Relaxed structures: P21/c XeF4(11-1) on P4/nmm PrOI(001)

2 cells of XeF4(11-1) on 5 of PrOI(001), with [101] along [110]; the film is strained by +3.5% and −4.0% in the plane and +0.3% along its normal. The learned potential PET-MAD placed the film on the substrate, for up to three pairs of terminations. DFT then relaxed up to 6 Å on each side of the interface, with the rest of the substrate held and the rest of the film rigid, and the same atoms of each slab alone.

The interface (80 F, 20 I, 20 O, 20 Pr and 20 Xe atoms), relaxed in r2SCAN+rVV10:
160
Lattice="4.1046 4.1046 0 -12.3139 8.2093 0 0 0 50.4" pbc="T T F"
I -6.155 4.103 7.526
I -2.05 4.103 7.526
I 2.054 4.103 7.526
I -10.259 8.208 7.526
I -6.155 8.208 7.526
Pr 0.004 2.047 9.463
Pr -8.206 6.151 9.463
Pr -4.101 6.152 9.463
Pr 0.004 6.152 9.463
Pr -8.206 10.256 9.463
O -2.049 2.049 10.671
O -4.1 4.103 10.671
O 0.004 4.103 10.671
O -6.154 6.154 10.671
O -2.05 6.154 10.671
O -12.31 8.208 10.671
O -8.205 8.208 10.671
O -4.1 8.208 10.671
O -10.259 10.258 10.671
O -6.154 10.258 10.671
Pr -6.157 4.105 11.888
Pr -2.052 4.105 11.888
Pr 2.052 4.105 11.888
Pr -10.262 8.209 11.888
Pr -6.157 8.209 11.888
I 0 2.052 13.767
I -8.209 6.157 13.767
I -4.105 6.157 13.767
I 0 6.157 13.767
I -8.209 10.262 13.767
I -6.157 4.105 16.889
I -2.052 4.105 16.889
I 2.052 4.105 16.889
I -10.262 8.209 16.889
I -6.157 8.209 16.889
Pr 0 2.052 18.767
Pr -8.209 6.157 18.767
Pr -4.105 6.157 18.767
Pr 0 6.157 18.767
Pr -8.209 10.262 18.767
O -2.051 2.051 19.946
O -4.105 4.104 19.946
O 0 4.102 19.944
O -6.155 6.157 19.947
O -2.055 6.155 19.948
O -10.259 10.26 19.948
O -8.207 12.311 19.949
O -8.207 8.21 19.951
O -4.104 8.206 19.951
O -6.157 10.261 19.953
Pr -6.155 4.104 21.127
Pr -2.053 4.102 21.13
Pr 2.052 4.103 21.128
Pr -10.259 8.209 21.131
Pr -6.154 8.209 21.136
I 0.006 2.048 23.005
I -4.107 6.126 23.045
I -0.011 6.14 22.997
I -8.177 6.159 22.994
I -8.216 10.274 23.045
F -1.585 3.932 25.588
F -5.676 9.975 25.675
F 0.294 6.578 26.197
F -3.909 7.585 26.158
F -7.901 8.514 26.168
F 0.165 1.16 26.288
F 1.579 3.574 26.313
F -6.554 5.827 26.48
Xe -10.448 9.992 27.042
Xe -2.246 8.077 27.072
Xe -2.202 2.988 27.181
Xe -6.355 9.049 27.245
F -2.031 6.201 27.611
F -10.14 8.173 27.714
F -8.776 10.655 27.839
F -4.673 4.515 27.939
F -0.56 3.499 28.143
F -4.745 9.644 28.216
F -2.878 2.004 28.748
F -7.07 8.101 28.833
F -0.214 0.884 29.231
F -4.343 7.033 29.218
F 1.627 3.486 29.781
F -6.589 5.512 29.808
F -2.599 4.634 29.907
F -6.725 10.781 29.938
F -1.194 7.024 30.268
F -9.418 9.086 30.297
Xe 3.169 4.107 30.826
Xe -0.93 5.157 30.802
Xe -5.037 6.147 30.824
Xe -9.15 7.211 30.81
F -0.695 3.276 31.313
F -4.8 9.433 31.313
F 0.737 5.716 31.671
F -7.472 7.768 31.671
F 0.626 0.646 31.829
F -3.479 6.803 31.829
F 2.472 3.187 32.419
F -5.738 5.239 32.419
F -3.098 4.224 32.861
F -7.202 10.381 32.861
F -1.247 6.756 33.467
F -9.456 8.808 33.467
F -1.363 1.692 33.629
F -5.468 7.849 33.629
F 0.047 4.136 33.967
F -8.162 6.188 33.967
Xe 0.337 2.249 34.464
Xe -3.766 3.276 34.46
Xe -3.768 8.406 34.464
Xe -7.871 9.433 34.46
F -3.498 6.512 34.946
F -11.707 8.565 34.946
F 2.04 2.795 35.304
F -6.17 4.848 35.304
F -2.177 3.882 35.463
F -6.282 10.039 35.463
F -0.331 6.423 36.052
F -8.54 8.476 36.052
F -1.796 1.303 36.495
F -5.9 7.46 36.495
F 0.055 3.835 37.1
F -8.154 5.888 37.1
F -4.166 4.929 37.263
F -8.27 11.085 37.263
F -2.755 7.372 37.6
F -10.965 9.425 37.6
Xe 1.637 4.463 38.102
Xe -2.47 5.483 38.119
Xe -6.572 6.515 38.102
Xe -10.68 7.536 38.119
F -2.213 3.592 38.625
F -6.318 9.749 38.625
F -0.773 6.039 38.981
F -8.982 8.091 38.981
F -0.888 0.909 39.17
F -4.993 7.066 39.17
F 0.929 3.539 39.694
F -7.28 5.592 39.694
F -4.417 4.504 40.45
F -8.521 10.661 40.45
F -2.734 7.223 40.79
F -10.944 9.275 40.79
F -2.82 2.044 40.938
F -6.924 8.201 40.938
F -1.36 4.473 41.261
F -9.569 6.525 41.261
Xe -1.139 2.587 41.826
Xe -5.244 8.744 41.826
Xe -1.148 7.573 41.917
Xe -9.358 9.625 41.917
F -0.958 0.718 42.435
F -5.063 6.875 42.435
F 0.536 3.116 42.746
F -7.673 5.168 42.746
F -3.681 3.742 43.101
F -7.785 9.899 43.101
F -2.001 6.57 43.37
F -10.211 8.622 43.37

The strained slab of P21/c XeF4(11-1) alone (80 F and 20 Xe atoms), relaxed in r2SCAN+rVV10:
100
Lattice="4.1046 4.1046 0 -12.3139 8.2093 0 0 0 32" pbc="T T F"
F -1.279 4.253 7.127
F -5.383 10.409 7.13
F -3.635 2.938 7.492
F -7.739 9.09 7.498
F 0.362 1.673 7.728
F -3.737 7.832 7.725
F 1.82 4.045 8.077
F -6.387 6.102 8.082
Xe 2.024 2.183 8.638
Xe -2.064 3.286 8.616
Xe -6.181 4.239 8.638
Xe -6.168 9.443 8.62
F -1.823 6.469 9.166
F -10.032 8.518 9.164
F -4.51 4.768 9.525
F -8.621 10.921 9.528
F -0.468 3.705 9.69
F -4.569 9.864 9.69
F -2.854 2.28 10.118
F -6.958 8.437 10.121
F -0.067 1.172 10.788
F -4.172 7.33 10.789
F 1.782 3.784 11.34
F -6.428 5.838 11.34
F -2.42 4.878 11.453
F -6.526 11.037 11.454
F -1.015 7.257 11.829
F -9.223 9.309 11.827
Xe -0.743 5.386 12.343
Xe -8.95 7.438 12.341
Xe 3.355 4.353 12.372
Xe -4.856 6.408 12.373
F -0.498 3.5 12.851
F -4.602 9.656 12.851
F 0.935 5.939 13.209
F -7.274 7.992 13.209
F 0.823 0.869 13.368
F -3.281 7.026 13.368
F 2.67 3.41 13.958
F -5.54 5.463 13.958
F -2.9 4.447 14.4
F -7.005 10.604 14.4
F -1.049 6.979 15.006
F -9.258 9.032 15.006
F -1.165 1.916 15.168
F -5.27 8.073 15.168
F 0.245 4.359 15.505
F -7.964 6.412 15.505
Xe 0.535 2.473 16.003
Xe -3.568 3.499 15.998
Xe -3.57 8.63 16.003
Xe -7.673 9.656 15.998
F -3.3 6.736 16.485
F -11.509 8.788 16.485
F 2.237 3.019 16.843
F -5.972 5.071 16.843
F -1.979 4.105 17.002
F -6.084 10.262 17.002
F -0.133 6.647 17.591
F -8.342 8.699 17.591
F -1.598 1.526 18.033
F -5.703 7.683 18.033
F 0.253 4.059 18.639
F -7.956 6.111 18.639
F -3.968 5.152 18.802
F -8.073 11.309 18.802
F -2.558 7.596 19.139
F -10.767 9.648 19.139
Xe 1.835 4.686 19.641
Xe -6.374 6.738 19.641
Xe -2.272 5.707 19.658
Xe -10.482 7.759 19.658
F -2.016 3.816 20.163
F -6.12 9.972 20.163
F -0.575 6.262 20.52
F -8.785 8.315 20.52
F -0.69 1.132 20.708
F -4.795 7.289 20.708
F 1.127 3.763 21.233
F -7.082 5.815 21.233
F -4.219 4.728 21.989
F -8.323 10.885 21.989
F -2.536 7.447 22.329
F -10.746 9.499 22.329
F -2.622 2.267 22.477
F -6.727 8.424 22.477
F -1.162 4.696 22.799
F -9.372 6.748 22.799
Xe -0.942 2.81 23.364
Xe -5.046 8.967 23.364
Xe -5.055 3.692 23.456
Xe -9.16 9.849 23.456
F -0.76 0.942 23.973
F -4.865 7.099 23.973
F 0.734 3.339 24.285
F -7.475 5.391 24.285
F -3.483 3.966 24.64
F -7.588 10.123 24.64
F -1.804 6.793 24.908
F -10.013 8.845 24.908
